Relaxed structures: P4/mmm TiAlN2(001) [rock salt (100)] on P-3m1 Ag2F(10-10)

2 cells of TiAlN2(001) on 1 of Ag2F(10-10), with [100] along [1-210]; the film is strained by +1.6% and −2.3% in the plane and +0.5% along its normal. The learned potential PET-MAD placed the film on the substrate, for up to three pairs of terminations. DFT then relaxed up to 6 Å on each side of the interface, with the rest of the substrate held and the rest of the film rigid, and the same atoms of each slab alone.

The interface (10 Ag, 6 Al, 5 F, 12 N and 6 Ti atoms), relaxed in r2SCAN+rVV10:
39
Lattice="2.9698 0 0 0 5.714 0 0 0 38.4" pbc="T T F"
F 0 5.045 7.067
Ag 1.482 1.105 7.235
Ag 1.477 3.644 8.245
Ag 2.967 1.667 9.535
F 1.488 5.503 10.005
Ag 2.968 3.97 11.088
Ag 1.485 1.753 11.973
F 0 0 12.83
Ag 1.487 3.978 13.672
Ag 0.002 1.783 14.501
F 1.489 0.118 15.568
Ag 0.007 3.991 16.19
Ag 1.49 1.842 17.105
Ag 1.497 4.043 18.578
F 0.015 0.626 18.886
Al 0.016 0.651 20.616
N 1.501 2.054 20.941
Al 0.015 3.462 20.924
N 1.5 4.911 20.911
Ti 1.501 2.013 22.984
N 0.016 3.477 23.03
Ti 1.501 4.938 22.976
N 0.016 0.619 23.098
Al 0.016 0.619 25.123
N 1.501 2.056 25.141
Al 0.016 3.478 25.1
N 1.501 4.898 25.135
N 0.016 0.621 27.23
Ti 1.501 2.049 27.23
N 0.016 3.478 27.23
Ti 1.501 4.906 27.23
Al 0.017 0.621 29.313
N 1.5 2.049 29.312
Al 0.017 3.478 29.313
N 1.5 4.906 29.312
Ti 1.495 2.047 31.323
Ti 1.495 4.904 31.323
N 0.01 0.619 31.375
N 0.01 3.476 31.375

The slab of P-3m1 Ag2F(10-10) alone (10 Ag and 5 F atoms), relaxed in r2SCAN+rVV10:
15
Lattice="2.9698 0 0 0 5.714 0 0 0 25.6" pbc="T T F"
F 0 5.045 7.05
Ag 1.482 1.105 7.218
Ag 1.477 3.644 8.228
Ag 2.967 1.667 9.519
F 1.488 5.503 9.988
Ag 2.968 3.97 11.071
Ag 1.485 1.753 11.956
F 0 0 12.813
Ag 1.484 3.98 13.623
Ag 0.001 1.817 14.551
F 1.485 0.274 15.599
Ag 0.001 4.115 16.078
Ag 1.486 2.139 17.37
Ag 1.487 4.677 18.366
F 0.002 0.744 18.562

The strained slab of P4/mmm TiAlN2(001) [rock salt (100)] alone (6 Al, 12 N and 6 Ti atoms), relaxed in r2SCAN+rVV10:
24
Lattice="2.9698 0 0 0 5.714 0 0 0 24" pbc="T T F"
N 1.506 2.041 6.736
N 1.506 4.898 6.736
Al 0.021 0.613 6.844
Al 0.021 3.47 6.844
N 0.021 0.613 8.894
Ti 1.506 2.041 8.898
N 0.021 3.47 8.894
Ti 1.506 4.898 8.898
Al 0.021 0.613 10.996
N 1.506 2.041 11
Al 0.021 3.47 10.996
N 1.506 4.898 11
N 0.021 0.613 13.095
Ti 1.506 2.041 13.095
N 0.021 3.47 13.095
Ti 1.506 4.898 13.095
Al 0.022 0.613 15.178
N 1.505 2.042 15.177
Al 0.022 3.47 15.178
N 1.505 4.899 15.177
N 0.016 0.612 17.239
Ti 1.5 2.039 17.188
N 0.016 3.469 17.239
Ti 1.5 4.896 17.188

The interface (10 Ag, 6 Al, 5 F, 12 N and 6 Ti atoms), relaxed in r2SCAN+rVV10:
39
Lattice="2.9698 0 0 0 5.714 0 0 0 38.4" pbc="T T F"
F 0 5.045 6.985
Ag 1.482 1.105 7.154
Ag 1.477 3.644 8.164
Ag 2.967 1.667 9.454
F 1.488 5.503 9.923
Ag 2.968 3.97 11.006
Ag 1.485 1.753 11.891
F 0 0 12.749
Ag 1.484 3.968 13.584
Ag 2.968 1.773 14.44
F 1.484 0.148 15.557
Ag 2.969 4 16.073
Ag 1.483 1.889 17.078
Ag 1.486 4.154 18.463
F 0.002 0.681 18.862
Ti 0.002 0.633 20.76
Ti 0.002 3.455 20.907
N 1.487 2.043 20.985
N 1.487 4.909 20.965
N 0.002 0.617 22.992
Al 1.487 2.026 22.972
N 0.002 3.482 22.985
Al 1.487 4.926 22.961
Ti 0.002 0.618 25.077
N 1.487 2.049 25.093
Ti 0.002 3.479 25.072
N 1.487 4.905 25.097
N 0.002 0.62 27.183
Al 1.487 2.048 27.183
N 0.002 3.477 27.183
Al 1.487 4.905 27.183
Ti 0.002 0.62 29.272
N 1.486 2.048 29.266
Ti 0.002 3.477 29.272
N 1.486 4.905 29.266
Al 1.487 2.05 31.348
Al 1.487 4.907 31.348
N 2.967 0.62 31.435
N 2.967 3.477 31.435

The strained slab of P4/mmm TiAlN2(001) [rock salt (100)] alone (6 Al, 12 N and 6 Ti atoms), relaxed in r2SCAN+rVV10:
24
Lattice="2.9698 0 0 0 5.714 0 0 0 24" pbc="T T F"
N 1.49 2.037 6.722
N 1.49 4.894 6.722
Ti 0.005 0.608 6.77
Ti 0.005 3.465 6.77
N 0.005 0.608 8.798
Al 1.49 2.037 8.814
N 0.005 3.466 8.798
Al 1.49 4.894 8.814
Ti 0.005 0.608 10.9
N 1.49 2.037 10.892
Ti 0.005 3.465 10.9
N 1.49 4.894 10.892
N 0.005 0.608 12.99
Al 1.49 2.037 12.99
N 0.005 3.465 12.99
Al 1.49 4.894 12.99
Ti 0.005 0.608 15.079
N 1.49 2.037 15.073
Ti 0.005 3.465 15.079
N 1.49 4.894 15.073
N 0.001 0.609 17.242
Al 1.49 2.039 17.155
N 0.001 3.466 17.242
Al 1.49 4.896 17.155
